Relaxed structures from a DFT study of an O vacancy holding one H in amorphous Ga-Zn oxide (Ga:Zn = 5:1)

They can include metastable forms and reference structures, such as a clean host or a free molecule. Learned potentials proposed many of the starting structures, and made any amorphous part.

A periodic cell (Ga60HO101Zn12, charge +1), relaxed in r2SCAN:
174
Lattice="12.78 0 0 0 12.78 0 0 0 12.78" pbc="T T T"
Zn 9.428 3.841 0.115
O 12.42 5.194 0.077
Ga 1.339 5.898 0.209
Ga 10.098 8.617 0.3
O 6.927 5.384 0.449
O 4.663 2.07 0.644
Ga 7.299 9.29 0.625
O 10.8 10.329 0.64
O 8.082 2.456 0.741
O 1.991 4.189 0.659
O 10.936 2.659 0.856
Ga 0.095 3.377 0.915
O 8.507 7.882 0.933
O 0.726 9.442 0.865
O 2.238 12.546 0.89
Ga 7.951 12.438 1.349
Ga 0.518 0.108 1.425
Ga 6.363 2.258 1.444
O 9.742 5.288 1.44
Zn 5.25 4.899 1.525
Ga 8.182 6.199 1.51
Zn 3.925 0.468 1.629
Ga 4.581 7.784 1.576
O 11.139 8.15 1.841
O 7.797 10.674 1.805
O 1.465 6.677 1.896
O 6.206 8.478 2.013
O 0.76 1.866 2.121
O 9.429 0.307 2.209
O 6.542 0.571 2.164
Ga 9.621 2.168 2.22
Ga 1.495 8.524 2.22
O 3.307 8.966 2.233
Ga 11.717 9.947 2.304
Zn 11.029 6.33 2.371
O 4.434 6.256 2.496
O 12.636 4.366 2.619
O 12.343 11.868 2.623
O 5.944 3.54 2.68
O 4.468 11.987 3.077
Ga 1.443 5.317 3.183
O 7.357 6.171 3.165
O 3.715 1.815 3.266
O 8.68 3.34 3.396
O 0.349 9.213 3.473
Ga 8.508 10.441 3.483
O 10.316 10.646 3.492
Ga 10.799 12.53 3.519
O 10.965 1.733 3.57
Ga 1.951 1.889 3.605
Ga 6.718 7.9 3.763
Ga 5.944 0.03 3.922
Ga 12.186 3.026 3.889
O 2.835 4.378 3.921
Ga 7.093 4.476 3.9
O 8.4 8.707 4.088
Ga 3.791 9.097 4.055
O 10.703 6.55 4.303
Ga 4.707 2.855 4.434
Zn 4.177 5.892 4.426
O 7.451 11.727 4.406
O 1.731 0.261 4.54
O 5.527 9.34 4.505
Ga 3.296 12.059 4.495
O 3.088 7.517 4.643
O 6.281 1.719 4.747
O 0.947 2.79 4.832
O 2.689 10.356 4.804
O 0.824 5.742 4.87
O 5.477 4.477 4.976
Ga 9.403 3.586 5.071
Ga 9.819 7.966 5.063
Ga 0.929 9.813 5.106
O 11.182 3.924 5.229
Ga 11.884 5.63 5.379
O 10.408 12.508 5.392
O 8.106 4.801 5.521
O 6.216 7.197 5.465
O 4.567 12.712 5.643
Ga 2.018 4.229 5.753
O 11.135 8.939 5.931
O 0.085 11.206 5.881
O 3.588 2.729 6.082
Ga 0.783 0.081 6.179
O 8.988 2.17 6.157
Ga 7.537 11.454 6.223
O 1.071 8.377 6.288
Ga 7.167 1.716 6.405
Ga 5.624 8.858 6.38
Zn 10.911 10.859 6.373
O 3.262 5.531 6.465
Ga 7.413 6.212 6.476
Ga 2.62 7.283 6.489
Ga 10.416 1.06 6.615
O 8.873 7.394 6.589
O 8.918 10.351 6.616
Ga 3.862 1.084 6.911
O 12.305 1.335 6.856
O 6.052 10.611 6.915
Zn 4.858 4.426 7.037
O 11.703 6.306 7.069
Ga 12.249 8.063 7.098
O 3.96 8.489 7.084
O 0.894 4.272 7.199
O 7.151 0.104 7.295
O 2.231 0.168 7.349
O 6.144 2.808 7.393
Ga 8.489 8.893 7.647
Ga 0.038 2.855 7.863
O 6.277 5.706 7.851
O 6.742 8.384 7.947
O 11.706 11.329 8.292
O 9.855 0.873 8.357
O 11.155 3.559 8.444
Ga 5.767 11.73 8.404
O 4.508 0.469 8.605
Ga 11.191 5.375 8.561
O 2.128 7.457 8.591
Ga 3.292 9.071 8.718
O 1.811 10.306 8.688
O 12.148 8.498 8.862
Ga 2.792 11.958 8.883
Ga 5.948 7.116 8.998
O 1.396 2.528 9.13
O 4.505 3.943 9.051
O 9.688 6.348 9.085
O 4.244 10.741 9.081
Ga 6.282 3.167 9.173
Ga 0.057 10.19 9.158
Zn 9.653 2.604 9.325
O 9.196 9.324 9.255
Ga 10.973 12.619 9.343
O 8.043 3.796 9.39
Ga 2.82 3.628 9.601
Ga 1.267 6.523 9.838
O 4.576 8.062 9.836
Zn 10.486 8.064 9.847
O 6.983 11.378 9.902
O 12.34 5.815 9.983
H 2.186 5.079 10.109
Ga 8.472 5.413 10.107
O 12.107 0.961 10.218
O 2.072 12.672 10.444
O 6.846 6.351 10.489
Ga 8.63 10.586 10.475
Zn 4.541 1.205 10.645
O 6.3 2.002 10.579
Ga 1.115 1.468 10.652
O 10.175 11.651 10.737
O 12.764 10.221 11.044
O 3.024 2.463 11.099
O 9.72 2.033 11.198
O 9.727 4.988 11.397
Ga 4.521 8.946 11.463
Zn 7.889 1.584 11.597
Ga 11.304 5.906 11.617
O 1.442 7.204 11.628
O 2.88 9.764 11.593
Ga 6.177 11.636 11.587
O 10.93 7.7 11.681
O 4.602 12.451 11.786
Ga 11.357 1.596 11.948
O 0.271 2.452 12.045
Ga 5.775 5.991 11.954
Ga 1.188 9.096 11.957
O 8.578 9.625 12.005
Ga 11.474 11.227 12.027
Zn 2.808 11.717 12.027
O 5.869 9.925 12.267
O 7.598 12.551 12.341
O 4.499 4.765 12.399
O 4.731 7.454 12.537
Ga 3.473 3.295 12.696
O 12.073 0.021 12.758

A periodic cell (Ga60HO101Zn12, charge +1), relaxed in HSE06:
174
Lattice="12.78 0 0 0 12.78 0 0 0 12.78" pbc="T T T"
Zn 9.434 3.86 0.144
O 12.42 5.184 0.058
Ga 1.327 5.896 0.209
Ga 10.096 8.627 0.293
O 6.925 5.41 0.444
O 1.992 4.192 0.636
Ga 7.299 9.301 0.631
O 10.814 10.329 0.625
O 4.661 2.083 0.657
O 8.079 2.458 0.737
O 10.931 2.659 0.854
Ga 0.104 3.37 0.908
O 8.508 7.902 0.943
O 0.734 9.437 0.86
O 2.239 12.539 0.893
Ga 0.52 0.108 1.419
Ga 6.366 2.257 1.449
Ga 7.951 12.442 1.35
Zn 5.262 4.901 1.522
O 9.721 5.313 1.456
Ga 8.164 6.223 1.51
Zn 3.91 0.488 1.642
Ga 4.586 7.783 1.576
O 11.139 8.171 1.832
O 7.795 10.681 1.81
O 1.449 6.674 1.894
O 6.205 8.48 2.017
O 0.774 1.857 2.116
O 9.426 0.309 2.212
O 6.551 0.575 2.17
Ga 9.622 2.163 2.219
Ga 1.489 8.522 2.215
O 3.302 8.945 2.239
Ga 11.717 9.959 2.298
Zn 10.979 6.375 2.393
O 4.432 6.255 2.484
O 12.643 4.343 2.604
O 12.34 11.872 2.614
O 5.962 3.545 2.671
O 4.467 12.006 3.083
Ga 1.415 5.316 3.176
O 7.346 6.179 3.164
O 3.709 1.833 3.281
O 8.678 3.334 3.392
O 0.353 9.223 3.467
Ga 8.51 10.444 3.481
O 10.313 10.656 3.477
Ga 10.802 12.533 3.514
O 10.971 1.731 3.558
Ga 1.946 1.89 3.613
Ga 6.719 7.909 3.769
Ga 5.951 0.024 3.92
Ga 12.179 3.03 3.883
O 2.802 4.388 3.923
Ga 7.085 4.482 3.893
O 8.398 8.717 4.097
Ga 3.785 9.088 4.055
O 10.686 6.569 4.319
Zn 4.153 5.871 4.406
O 7.447 11.717 4.411
Ga 4.714 2.829 4.47
O 5.515 9.331 4.509
Ga 3.299 12.057 4.498
O 1.741 0.267 4.556
O 3.093 7.513 4.652
O 6.281 1.702 4.757
O 0.935 2.794 4.825
O 2.687 10.354 4.788
O 0.79 5.738 4.857
O 5.467 4.467 4.964
Ga 9.387 3.579 5.065
Ga 9.804 7.978 5.088
Ga 0.934 9.808 5.103
O 11.162 3.933 5.205
Ga 11.859 5.632 5.38
O 10.431 12.509 5.389
O 8.099 4.803 5.508
O 6.229 7.209 5.467
O 4.563 12.703 5.646
Ga 1.99 4.25 5.739
O 11.131 8.938 5.941
O 0.101 11.198 5.889
O 8.993 2.159 6.147
O 3.601 2.712 6.095
Ga 0.789 0.073 6.188
Ga 7.534 11.444 6.225
O 1.072 8.371 6.284
Ga 7.174 1.705 6.412
Ga 5.619 8.855 6.382
Zn 10.919 10.859 6.38
O 3.243 5.527 6.463
Ga 7.407 6.208 6.474
Ga 2.627 7.285 6.491
Ga 10.426 1.059 6.609
O 8.861 7.395 6.604
O 8.912 10.345 6.623
Ga 3.858 1.065 6.914
O 12.313 1.335 6.855
O 6.057 10.602 6.923
Zn 4.847 4.42 7.036
O 11.7 6.308 7.069
Ga 12.253 8.06 7.094
O 3.958 8.49 7.087
O 0.883 4.264 7.188
O 7.155 0.093 7.291
O 2.231 0.16 7.36
O 6.173 2.816 7.391
Ga 8.475 8.895 7.657
O 6.267 5.714 7.843
Ga 0.042 2.852 7.863
O 6.734 8.382 7.949
O 9.872 0.876 8.348
O 11.714 11.332 8.299
O 11.168 3.563 8.449
Ga 5.768 11.721 8.407
O 4.517 0.457 8.598
Ga 11.206 5.375 8.563
O 2.132 7.459 8.601
Ga 3.295 9.069 8.72
O 1.815 10.302 8.703
O 12.145 8.507 8.85
Ga 2.794 11.95 8.889
O 4.505 3.927 9.042
Ga 5.95 7.115 8.998
O 1.392 2.541 9.138
O 9.704 6.333 9.098
O 4.242 10.737 9.075
Ga 6.291 3.17 9.167
Ga 0.06 10.189 9.157
Zn 9.663 2.606 9.324
O 9.183 9.312 9.262
Ga 10.974 12.62 9.342
O 8.049 3.801 9.39
Ga 2.826 3.624 9.603
Ga 1.277 6.524 9.847
O 4.583 8.064 9.838
Zn 10.49 8.06 9.839
O 6.987 11.372 9.906
O 12.348 5.824 9.982
H 2.199 5.082 10.123
Ga 8.479 5.408 10.113
O 12.114 0.947 10.223
O 2.083 12.681 10.442
O 6.845 6.338 10.482
Ga 8.632 10.58 10.476
Zn 4.554 1.208 10.637
Ga 1.113 1.466 10.646
O 6.309 2.01 10.571
O 10.181 11.639 10.726
O 12.769 10.216 11.041
O 3.034 2.47 11.095
O 9.73 2.01 11.186
O 9.726 4.986 11.407
Ga 4.524 8.945 11.464
Zn 7.895 1.584 11.601
Ga 11.302 5.905 11.61
O 1.44 7.204 11.632
O 2.888 9.762 11.601
Ga 6.185 11.632 11.588
O 10.911 7.691 11.681
O 4.615 12.45 11.768
Ga 11.358 1.592 11.949
Ga 5.774 5.997 11.949
O 0.273 2.435 12.048
Ga 1.197 9.099 11.957
O 8.578 9.633 12.012
Ga 11.481 11.23 12.017
Zn 2.824 11.726 12.026
O 5.874 9.922 12.263
O 7.595 12.551 12.348
O 4.516 4.76 12.393
O 4.736 7.457 12.538
Ga 3.48 3.301 12.688
O 12.072 0.019 12.758

A periodic cell (Ga60O102Zn12), relaxed in r2SCAN:
174
Lattice="12.78 0 0 0 12.78 0 0 0 12.78" pbc="T T T"
Zn 9.442 3.859 0.106
Ga 10.125 8.591 0.315
O 6.964 5.439 0.445
Ga 7.3 9.28 0.624
O 10.78 10.318 0.635
O 4.699 1.987 0.675
O 8.09 2.458 0.736
O 10.933 2.666 0.834
O 2.042 4.113 0.765
Ga 0.116 3.401 0.878
O 0.72 9.565 0.917
O 2.236 12.569 0.882
O 8.543 7.92 1.003
Ga 7.956 12.414 1.35
Ga 0.508 0.111 1.408
O 9.784 5.31 1.415
Ga 6.383 2.231 1.461
Ga 8.226 6.216 1.523
Zn 5.317 4.901 1.55
Ga 4.558 7.754 1.567
Zn 3.932 0.427 1.654
O 1.559 6.621 1.683
O 11.219 8.12 1.811
O 7.786 10.659 1.816
O 6.195 8.448 1.986
O 0.734 1.855 2.133
Ga 1.468 8.435 2.143
O 9.446 0.292 2.179
O 6.58 0.557 2.2
Ga 9.623 2.158 2.197
O 3.284 8.928 2.219
Ga 11.783 9.939 2.267
Zn 11.12 6.293 2.369
O 4.49 6.247 2.527
O 12.617 4.377 2.558
O 12.362 11.858 2.619
O 5.96 3.516 2.693
Ga 1.508 5.285 3.001
O 4.485 11.965 3.099
O 7.386 6.158 3.17
O 3.722 1.783 3.277
O 8.686 3.337 3.382
O 10.963 1.72 3.544
O 0.377 9.149 3.457
Ga 8.53 10.421 3.482
O 10.337 10.635 3.469
Ga 10.809 12.517 3.501
Ga 1.954 1.859 3.59
Ga 6.715 7.888 3.745
Ga 12.195 3.018 3.82
Ga 5.959 0.021 3.944
O 2.859 4.36 3.87
Ga 7.097 4.466 3.911
Ga 3.779 9.078 4.033
O 8.404 8.689 4.084
O 10.741 6.519 4.294
Ga 4.697 2.856 4.437
Zn 4.18 5.882 4.444
O 7.47 11.713 4.413
O 1.737 0.245 4.549
O 5.52 9.326 4.484
Ga 3.304 12.045 4.513
O 0.85 5.732 4.714
O 3.107 7.506 4.664
O 6.277 1.713 4.769
O 0.946 2.785 4.784
O 2.697 10.341 4.805
O 5.481 4.469 4.985
Ga 9.833 7.92 5.043
Ga 9.417 3.586 5.053
Ga 0.935 9.787 5.078
O 11.195 3.909 5.175
Ga 11.956 5.59 5.371
O 10.439 12.516 5.385
O 8.109 4.785 5.529
O 6.212 7.188 5.45
Ga 1.969 4.266 5.659
O 4.566 12.7 5.665
O 11.123 8.941 5.9
O 0.101 11.182 5.875
O 8.989 2.169 6.143
O 3.59 2.727 6.081
Ga 0.776 0.07 6.184
Ga 7.55 11.452 6.23
O 1.063 8.357 6.269
Ga 7.165 1.729 6.428
Ga 5.622 8.848 6.363
Zn 10.916 10.855 6.359
O 3.221 5.505 6.456
Ga 7.392 6.197 6.476
Ga 2.616 7.275 6.508
Ga 10.435 1.076 6.607
O 8.857 7.383 6.565
O 8.927 10.353 6.631
Ga 3.86 1.093 6.919
O 12.323 1.349 6.873
O 6.063 10.598 6.906
O 0.736 4.32 7.027
O 11.658 6.331 7.023
Zn 4.789 4.392 7.072
Ga 12.236 8.073 7.076
O 3.969 8.477 7.087
O 7.148 0.102 7.296
O 2.222 0.179 7.356
O 6.122 2.803 7.423
Ga 8.489 8.874 7.634
O 6.233 5.701 7.838
Ga 0.054 2.901 7.868
O 6.739 8.364 7.937
O 9.85 0.896 8.344
O 11.703 11.369 8.276
O 11.148 3.58 8.438
Ga 5.757 11.721 8.391
Ga 11.167 5.403 8.528
O 4.51 0.464 8.603
O 2.128 7.445 8.567
Ga 3.275 9.059 8.711
O 1.794 10.303 8.692
O 12.113 8.545 8.826
Ga 2.782 11.951 8.874
O 9.642 6.358 9.047
Ga 5.923 7.11 8.995
O 4.229 10.735 9.048
O 4.485 3.97 9.116
O 1.411 2.68 9.164
Ga 6.259 3.199 9.2
O 9.189 9.308 9.245
Ga 0.035 10.217 9.151
Zn 9.65 2.628 9.32
Ga 10.963 12.646 9.338
O 8.03 3.81 9.396
Ga 2.832 3.751 9.85
Zn 10.488 8.044 9.833
O 4.565 8.076 9.84
O 12.293 5.908 9.919
Ga 1.271 6.586 9.894
O 6.969 11.359 9.893
Ga 8.471 5.424 10.115
O 12.114 0.984 10.199
O 2.052 12.686 10.414
O 6.819 6.336 10.488
Ga 8.615 10.565 10.458
Zn 4.553 1.196 10.619
Ga 1.132 1.508 10.616
O 6.306 2.003 10.582
O 10.138 11.668 10.717
O 2.154 5.192 10.775
O 12.723 10.289 11.035
O 9.719 2.016 11.181
O 3.043 2.397 11.166
O 9.753 4.984 11.374
Ga 4.474 8.932 11.484
Zn 7.89 1.573 11.597
Ga 11.349 5.903 11.593
O 1.261 7.391 11.62
O 2.864 9.804 11.62
Ga 6.171 11.604 11.583
O 10.88 7.679 11.671
O 4.603 12.431 11.747
Ga 11.363 1.606 11.938
Ga 5.756 5.961 11.959
Ga 1.135 9.191 11.988
O 8.554 9.613 11.993
Ga 11.416 11.247 12.023
Zn 2.8 11.755 12.01
O 0.292 2.417 12.054
O 5.848 9.895 12.272
O 7.576 12.541 12.349
O 4.591 4.65 12.47
O 4.659 7.403 12.525
Ga 1.519 5.748 12.639
O 12.52 5.148 12.748
O 12.03 0.025 12.768
Ga 3.495 3.217 12.776

A periodic cell (Ga60HO101Zn12, net moment 1 μB), relaxed in r2SCAN:
174
Lattice="12.78 0 0 0 12.78 0 0 0 12.78" pbc="T T T"
Ga 1.438 5.821 0.046
Ga 3.392 3.363 0.079
O 12.464 5.167 0.07
Zn 9.433 3.868 0.151
Ga 10.136 8.557 0.327
O 6.968 5.412 0.456
O 4.665 2.05 0.575
Ga 7.311 9.28 0.615
O 10.797 10.282 0.635
O 8.071 2.462 0.754
O 10.906 2.645 0.853
Ga 0.041 3.375 0.935
O 0.714 9.482 0.885
O 2.205 12.552 0.863
O 1.976 4.122 1.004
O 8.528 7.887 0.956
Ga 0.48 0.076 1.401
Ga 7.912 12.411 1.377
Ga 6.352 2.248 1.452
O 9.773 5.291 1.477
Ga 8.224 6.206 1.544
Zn 3.949 0.375 1.575
Zn 5.339 4.961 1.589
Ga 4.572 7.791 1.587
O 1.528 6.625 1.78
O 7.789 10.647 1.82
O 11.174 8.091 1.86
O 6.217 8.457 2.005
O 0.683 1.813 2.126
O 9.401 0.286 2.209
O 6.505 0.563 2.176
Ga 9.602 2.145 2.225
Ga 1.468 8.449 2.175
O 3.28 8.93 2.264
Ga 11.744 9.911 2.296
Zn 11.141 6.246 2.433
O 12.577 4.349 2.614
O 4.472 6.286 2.556
O 12.329 11.83 2.612
O 5.92 3.518 2.691
Ga 1.544 5.176 3.008
O 4.459 11.921 3.035
O 3.705 1.761 3.2
O 7.352 6.135 3.174
O 8.667 3.322 3.41
Ga 1.937 1.786 3.542
O 0.362 9.154 3.469
Ga 8.505 10.395 3.498
O 10.311 10.619 3.479
Ga 10.783 12.497 3.509
O 10.945 1.696 3.562
Ga 6.717 7.876 3.766
Ga 5.892 0.019 3.95
Ga 12.186 2.979 3.868
O 2.949 4.327 3.907
Ga 7.091 4.439 3.932
O 8.422 8.649 4.09
Ga 3.777 9.04 4.081
Ga 4.63 2.893 4.377
O 10.81 6.468 4.365
O 7.428 11.7 4.395
Ga 3.268 11.988 4.436
O 1.709 0.192 4.512
Zn 4.212 5.892 4.483
O 5.521 9.313 4.508
O 0.985 2.754 4.749
O 0.911 5.67 4.717
O 3.125 7.477 4.736
O 6.236 1.727 4.755
O 2.68 10.302 4.827
O 5.49 4.458 5.003
Ga 9.419 3.587 5.076
Ga 9.862 7.872 5.059
Ga 0.919 9.75 5.108
O 11.199 3.864 5.221
O 10.406 12.492 5.39
O 8.118 4.792 5.536
Ga 12.046 5.509 5.454
O 6.217 7.18 5.473
O 4.55 12.669 5.556
Ga 2.021 4.21 5.677
O 11.126 8.924 5.92
O 0.079 11.158 5.87
O 3.573 2.699 6.055
Ga 0.766 0.039 6.175
O 8.97 2.165 6.151
Ga 7.529 11.452 6.215
O 1.065 8.324 6.302
Ga 7.136 1.731 6.405
Ga 5.621 8.844 6.392
Zn 10.901 10.839 6.371
O 3.225 5.464 6.529
Ga 7.41 6.196 6.491
Ga 10.406 1.056 6.604
Ga 2.629 7.246 6.576
O 8.874 7.373 6.592
O 8.906 10.347 6.614
Ga 3.85 1.039 6.845
O 12.303 1.326 6.842
O 6.047 10.601 6.92
O 0.674 4.281 6.953
Zn 4.836 4.383 7.087
O 11.683 6.309 7.072
Ga 12.231 8.057 7.105
O 3.972 8.478 7.13
O 7.156 0.107 7.273
O 2.208 0.164 7.327
O 6.125 2.8 7.445
Ga 8.491 8.88 7.636
Ga 0.025 2.868 7.845
O 6.264 5.701 7.855
O 6.745 8.37 7.957
O 11.723 11.365 8.278
O 9.86 0.879 8.352
O 11.142 3.561 8.446
Ga 5.759 11.72 8.405
O 4.501 0.386 8.483
Ga 11.212 5.38 8.577
O 2.135 7.431 8.614
O 1.835 10.335 8.707
O 12.109 8.553 8.844
Ga 3.291 9.073 8.756
Ga 2.858 12.005 8.892
Ga 5.945 7.102 9.013
O 1.392 2.682 9.136
O 9.695 6.336 9.107
Ga 0.07 10.215 9.144
Ga 6.246 3.148 9.232
O 4.519 3.992 9.161
O 9.188 9.318 9.247
O 4.267 10.714 9.17
Zn 9.638 2.609 9.313
Ga 10.991 12.643 9.343
O 8.02 3.782 9.433
Ga 2.781 3.866 9.723
Ga 1.408 6.376 9.9
O 4.571 8.033 9.864
Zn 10.489 8.066 9.854
O 6.978 11.393 9.909
O 12.386 5.789 9.974
Ga 8.483 5.399 10.137
O 12.141 0.987 10.204
O 2.113 12.755 10.43
O 6.841 6.331 10.509
Ga 8.618 10.578 10.465
Ga 1.151 1.554 10.63
O 6.31 1.983 10.644
O 10.154 11.665 10.718
O 12.749 10.287 11.034
Zn 4.587 1.423 11.219
O 9.731 2.003 11.176
O 2.964 2.595 11.204
O 9.759 4.974 11.412
H 2.127 5.157 11.361
Ga 4.494 8.947 11.476
Zn 7.927 1.562 11.626
Ga 11.361 5.886 11.602
O 1.324 7.329 11.575
O 2.865 9.783 11.621
Ga 6.158 11.624 11.584
O 10.924 7.67 11.679
Ga 11.367 1.597 11.931
O 4.596 12.435 11.935
Ga 5.77 5.987 11.982
Ga 1.139 9.134 11.952
O 8.571 9.614 11.992
Ga 11.423 11.22 12.023
Zn 2.763 11.723 11.989
O 0.271 2.459 12.066
O 5.865 9.908 12.263
O 7.57 12.541 12.367
O 4.533 4.744 12.523
O 4.703 7.443 12.55
O 12.015 0.013 12.759

A periodic cell (Ga60HO101Zn12, net moment 1 μB), relaxed in HSE06:
174
Lattice="12.78 0 0 0 12.78 0 0 0 12.78" pbc="T T T"
Ga 1.418 5.825 0.05
Ga 3.391 3.379 0.059
O 12.455 5.162 0.056
Zn 9.444 3.877 0.166
Ga 10.124 8.577 0.307
O 6.954 5.429 0.457
O 4.666 2.071 0.582
Ga 7.309 9.291 0.621
O 10.808 10.291 0.618
O 8.073 2.46 0.753
O 10.908 2.646 0.857
Ga 0.055 3.373 0.931
O 0.722 9.493 0.882
O 2.207 12.559 0.869
O 1.968 4.131 0.964
O 8.525 7.902 0.96
Ga 0.487 0.09 1.412
Ga 7.917 12.423 1.375
Ga 6.359 2.25 1.459
O 9.742 5.303 1.487
Ga 8.2 6.226 1.54
Zn 3.932 0.41 1.59
Zn 5.328 4.958 1.588
Ga 4.579 7.796 1.587
O 1.501 6.632 1.784
O 11.172 8.119 1.834
O 7.786 10.662 1.815
O 6.216 8.471 2.011
O 0.704 1.822 2.139
O 9.4 0.293 2.217
O 6.514 0.568 2.18
Ga 9.607 2.145 2.229
Ga 1.461 8.458 2.17
O 3.275 8.912 2.268
Ga 11.741 9.926 2.283
Zn 11.082 6.298 2.417
O 12.577 4.339 2.609
O 4.487 6.297 2.556
O 12.327 11.841 2.611
O 5.941 3.525 2.683
Ga 1.488 5.208 3.024
O 4.455 11.945 3.029
O 3.71 1.793 3.221
O 7.347 6.149 3.176
O 8.665 3.317 3.408
O 0.356 9.162 3.462
Ga 8.505 10.403 3.485
O 10.306 10.628 3.462
Ga 10.785 12.501 3.509
O 10.95 1.701 3.562
Ga 1.945 1.824 3.57
Ga 6.708 7.884 3.771
Ga 5.899 0.002 3.945
Ga 12.18 2.988 3.871
O 2.873 4.349 3.905
Ga 7.086 4.453 3.922
O 8.405 8.671 4.098
Ga 3.761 9.024 4.083
O 10.749 6.512 4.345
Ga 4.672 2.84 4.432
O 7.424 11.685 4.398
Ga 3.267 11.988 4.427
O 1.728 0.216 4.527
Zn 4.168 5.861 4.462
O 5.497 9.299 4.513
O 0.846 5.687 4.731
O 3.11 7.47 4.741
O 6.256 1.699 4.764
O 0.963 2.763 4.77
O 2.67 10.305 4.8
O 5.477 4.446 4.986
Ga 9.401 3.576 5.073
Ga 9.828 7.91 5.079
Ga 0.917 9.749 5.102
O 11.176 3.891 5.201
Ga 11.962 5.559 5.406
O 10.42 12.49 5.389
O 8.108 4.79 5.526
O 6.228 7.19 5.477
O 4.556 12.65 5.545
Ga 1.971 4.249 5.673
O 11.124 8.922 5.925
O 0.091 11.16 5.868
O 8.985 2.154 6.149
O 3.607 2.666 6.066
Ga 0.779 0.035 6.179
Ga 7.529 11.434 6.214
O 1.066 8.33 6.305
Ga 7.156 1.71 6.415
Ga 5.613 8.832 6.392
Zn 10.911 10.839 6.378
O 3.215 5.464 6.51
Ga 7.402 6.191 6.489
Ga 10.422 1.049 6.602
Ga 2.627 7.245 6.58
O 8.86 7.376 6.604
O 8.904 10.334 6.623
Ga 3.856 1.003 6.843
O 12.315 1.319 6.843
O 6.056 10.583 6.926
O 0.712 4.269 7.01
Zn 4.825 4.365 7.082
O 11.684 6.306 7.058
Ga 12.234 8.052 7.101
O 3.965 8.476 7.129
O 2.219 0.139 7.332
O 7.17 0.087 7.269
O 6.163 2.798 7.439
Ga 8.473 8.879 7.648
O 6.255 5.702 7.848
Ga 0.041 2.852 7.853
O 6.734 8.361 7.963
O 9.881 0.878 8.348
O 11.733 11.361 8.284
Ga 5.763 11.692 8.411
O 4.513 0.352 8.47
O 11.164 3.554 8.453
Ga 11.241 5.369 8.567
O 2.145 7.419 8.625
O 1.842 10.324 8.724
O 12.106 8.558 8.83
Ga 3.292 9.059 8.758
Ga 2.867 11.99 8.9
Ga 5.946 7.091 9.016
O 1.395 2.645 9.147
O 4.522 3.96 9.139
O 9.719 6.311 9.107
Ga 0.076 10.21 9.146
Ga 6.262 3.146 9.221
O 4.27 10.694 9.173
Zn 9.656 2.608 9.316
O 9.172 9.299 9.258
Ga 10.995 12.636 9.343
O 8.032 3.781 9.428
Ga 2.787 3.829 9.699
Zn 10.494 8.052 9.838
Ga 1.423 6.368 9.918
O 4.576 8.025 9.869
O 6.986 11.382 9.913
O 12.397 5.796 9.97
Ga 8.495 5.391 10.133
O 12.146 0.958 10.223
O 2.124 12.745 10.433
O 6.843 6.313 10.503
Ga 8.626 10.569 10.469
Ga 1.149 1.532 10.636
O 6.325 1.997 10.64
O 10.164 11.649 10.71
O 12.757 10.282 11.031
Zn 4.611 1.436 11.234
O 9.746 1.989 11.172
O 2.978 2.595 11.198
H 2.12 5.178 11.331
O 9.758 4.973 11.416
Ga 4.502 8.95 11.472
Zn 7.938 1.566 11.63
Ga 11.359 5.886 11.588
O 1.324 7.336 11.585
O 2.877 9.782 11.639
Ga 6.171 11.623 11.586
O 10.901 7.661 11.672
Ga 11.373 1.592 11.939
O 4.614 12.44 11.917
Ga 5.769 5.995 11.979
Ga 1.151 9.14 11.954
O 8.573 9.62 12.001
Ga 11.441 11.228 12.016
Zn 2.786 11.729 12
O 0.277 2.441 12.073
O 5.875 9.909 12.254
O 7.575 12.544 12.369
O 4.529 4.76 12.518
O 4.721 7.456 12.553
O 12.02 0.014 12.771
